Relaxed crystal structures

LiBaP (P63/mmc), relaxed in r2SCAN:
{"group": "P6_3/mmc", "cell": {"a": 4.517, "c": 8.721}, "sites": [["Li", "2c", "1/3", "2/3", 0.25], ["Ba", "2a", 0, 0, 0], ["P", "2d", "1/3", "2/3", 0.75]]}

SrAgP (P63/mmc), relaxed in r2SCAN:
{"group": "P6_3/mmc", "cell": {"a": 4.407, "c": 8.321}, "sites": [["Sr", "2a", 0, 0, 0], ["Ag", "2c", "1/3", "2/3", 0.25], ["P", "2d", "1/3", "2/3", 0.75]]}

LiSrP (P63/mmc), relaxed in r2SCAN:
{"group": "P6_3/mmc", "cell": {"a": 4.373, "c": 8.05}, "sites": [["Sr", "2a", 0, 0, 0], ["Li", "2c", "1/3", "2/3", 0.25], ["P", "2d", "1/3", "2/3", 0.75]]}

KMgP (P4/nmm), relaxed in r2SCAN:
{"group": "P4/nmm", "origin": 2, "cell": {"a": 4.448, "c": 7.562}, "sites": [["K", "2c", 0.25, 0.25, 0.3602], ["Mg", "2a", 0.75, 0.25, 0], ["P", "2c", 0.25, 0.25, 0.8151]]}

NaMgP (P4/nmm), relaxed in r2SCAN:
{"group": "P4/nmm", "origin": 2, "cell": {"a": 4.302, "c": 6.898}, "sites": [["Na", "2c", 0.25, 0.25, 0.3706], ["Mg", "2a", 0.75, 0.25, 0], ["P", "2c", 0.25, 0.25, 0.7898]]}

KCaP (P4/nmm), relaxed in r2SCAN:
{"group": "P4/nmm", "origin": 2, "cell": {"a": 5.01, "c": 7.476}, "sites": [["K", "2c", 0.25, 0.25, 0.3787], ["Ca", "2a", 0.75, 0.25, 0], ["P", "2c", 0.25, 0.25, 0.8116]]}

CdAsP (I212121), relaxed in r2SCAN:
{"group": "I2_12_12_1", "cell": {"a": 4.594, "b": 7.627, "c": 8.175}, "sites": [["Cd", "4a", 0.1351, 0, 0.25], ["As", "4b", 0.25, 0.5579, 0], ["P", "4c", 0, 0.25, 0.6711]]}

CdAsP (I212121), relaxed in r2SCANh:
{"group": "I2_12_12_1", "cell": {"a": 4.586, "b": 7.624, "c": 8.147}, "sites": [["Cd", "4a", 0.1349, 0, 0.25], ["As", "4b", 0.25, 0.5588, 0], ["P", "4c", 0, 0.25, 0.6714]]}

CdAsP (Pna21), relaxed in r2SCANh:
{"group": "Pna2_1", "cell": {"a": 10.065, "b": 5.569, "c": 5.385}, "sites": [["Cd", "4a", 0.1601, 0.1144, 0.26], ["P", "4a", 0.1234, 0.4384, 0.5967], ["As", "4a", 0.9939, 0.2628, 0.9058]]}
